Relaxed structures from a DFT study of the gas-phase reaction SiCl(CH3)3 + Si(CH3)(OSiH3)3 → Si(CH3)4 + SiCl(OSiH3)3; second reactant: a molecular model of a methyl, surface modeled: a low-k organosilicate

They can include metastable forms and fragments. Learned potentials proposed many of the starting structures.

An intermediate (4 C, 1 Cl, 21 H, 3 O and 5 Si atoms, singlet), relaxed in ωB97X-D3(BJ):
34
pbc="F F F"
C 2.863 -0.198 2.205
H 3.154 -0.268 3.266
H 3.313 0.72 1.796
H 3.302 -1.062 1.681
Si 1.001 -0.177 2.074
C 0.282 -1.785 2.651
H 0.52 -1.927 3.718
H -0.809 -1.794 2.527
H 0.71 -2.634 2.095
C 0.307 1.34 2.88
H 0.537 1.314 3.958
H -0.783 1.391 2.752
H 0.758 2.253 2.462
Cl -2.203 -0.059 0.861
C 0.715 -0.037 0.122
H 1.312 -0.935 -0.107
H -0.453 -0.054 0.505
H 1.28 0.899 -0.011
Si -0.178 -0.014 -1.582
O 1.068 0.053 -2.623
Si 1.438 1.101 -3.84
H 2.611 0.548 -4.559
H 1.786 2.43 -3.274
H 0.294 1.244 -4.773
O -0.955 -1.392 -1.802
Si -2.113 -2.454 -1.28
H -1.745 -3.013 0.04
H -3.461 -1.852 -1.292
H -2.074 -3.558 -2.277
O -1.02 1.34 -1.763
Si -2.545 1.977 -1.597
H -2.657 2.753 -0.346
H -3.582 0.933 -1.726
H -2.673 2.916 -2.745

An intermediate (4 C, 1 Cl, 21 H, 3 O and 5 Si atoms, singlet), relaxed in ωB97X-D3(BJ):
34
pbc="F F F"
C 0.832 -2.456 1.898
H 0.678 -3.19 1.091
H 1.449 -2.936 2.676
H -0.144 -2.194 2.33
Si 1.705 -0.946 1.271
C 3.323 -1.404 0.462
H 4.006 -1.823 1.22
H 3.82 -0.529 0.014
H 3.19 -2.165 -0.323
C 1.957 0.403 2.516
H 2.609 0.032 3.323
H 2.451 1.276 2.06
H 1 0.722 2.951
Cl -1.477 0.189 1.829
C 0.664 -0.217 -0.245
H -0.16 -0.089 0.66
H 1.383 0.574 -0.51
H 0.783 -1.125 -0.86
Si -0.818 0.461 -1.264
O -0.196 0.535 -2.764
Si -0.216 1.712 -3.919
H 0.262 1.1 -5.182
H 0.693 2.819 -3.529
H -1.591 2.239 -4.1
O -1.177 1.961 -0.822
Si -2.156 2.853 0.178
H -3.425 2.152 0.46
H -2.458 4.081 -0.609
H -1.432 3.252 1.402
O -2.01 -0.603 -1.255
Si -3.129 -1.459 -0.386
H -4.06 -0.573 0.34
H -3.894 -2.214 -1.415
H -2.459 -2.437 0.5
